Relaxed structures from a DFT study of a free-standing (011) film of 8 cation layers cut from monoclinic (P21/c) ZrO2; with 1 × (O replaced by 2 Cl) on each face per 38 Å² cell

They can include metastable forms, forms that only their symmetry keeps from distorting, and reference structures, such as a clean host or a free molecule. Many lattices were held, and may come from another functional. Learned potentials proposed many of the starting structures, and made any amorphous part.

A film (4 Cl, 30 O and 16 Zr atoms), relaxed in r2SCAN+rVV10:
50
Lattice="5.1297 0 0 0.84 7.3948 0 0 0 31.4" pbc="T T F"
Cl 2.68 4.324 6.977
Cl 3.447 0.185 8.18
O 0.679 2.916 9.229
Zr 2.16 4.465 9.277
O 1.556 6.506 9.425
Zr 1.638 1.124 9.564
O 2.996 2.638 10.022
O 3.915 5.031 10.173
Zr 5.141 6.555 10.776
Zr 4.668 3.178 11.039
O 0.143 1.127 11.072
O 2.568 0.278 11.246
O 1.084 4.675 11.22
O 3.492 3.728 12.66
O 5.766 6.609 12.808
Zr 1.373 0.714 12.907
O 0.711 2.747 12.987
Zr 1.78 4.701 13.234
O 2.986 6.29 13.732
O 3.081 1.273 13.906
Zr 4.267 2.841 14.463
O 5.343 4.799 14.724
Zr 4.684 6.843 14.776
O 0.283 0.933 14.877
O 2.555 3.842 15.062
O 3.483 7.369 16.339
O 4.914 2.883 16.525
Zr 1.354 4.366 16.626
O 5.825 6.411 16.677
Zr 0.93 0.974 16.938
O 2.117 2.542 17.496
O 3.053 4.921 17.669
Zr 4.258 6.509 18.167
O 4.487 1.07 18.415
Zr 3.825 3.103 18.495
O 5.402 4.603 18.593
O 1.706 0.087 18.742
O 2.631 3.54 20.156
O 4.955 6.537 20.181
O 5.055 2.691 20.33
Zr 0.531 0.641 20.362
Zr 0.898 4.659 20.625
O 2.124 6.181 21.229
O 2.204 1.179 21.378
Zr 3.561 2.694 21.838
O 4.484 4.706 21.978
Zr 3.879 6.746 22.125
O 4.52 0.901 22.172
Cl 1.755 3.632 23.224
Cl 3.351 6.889 24.423
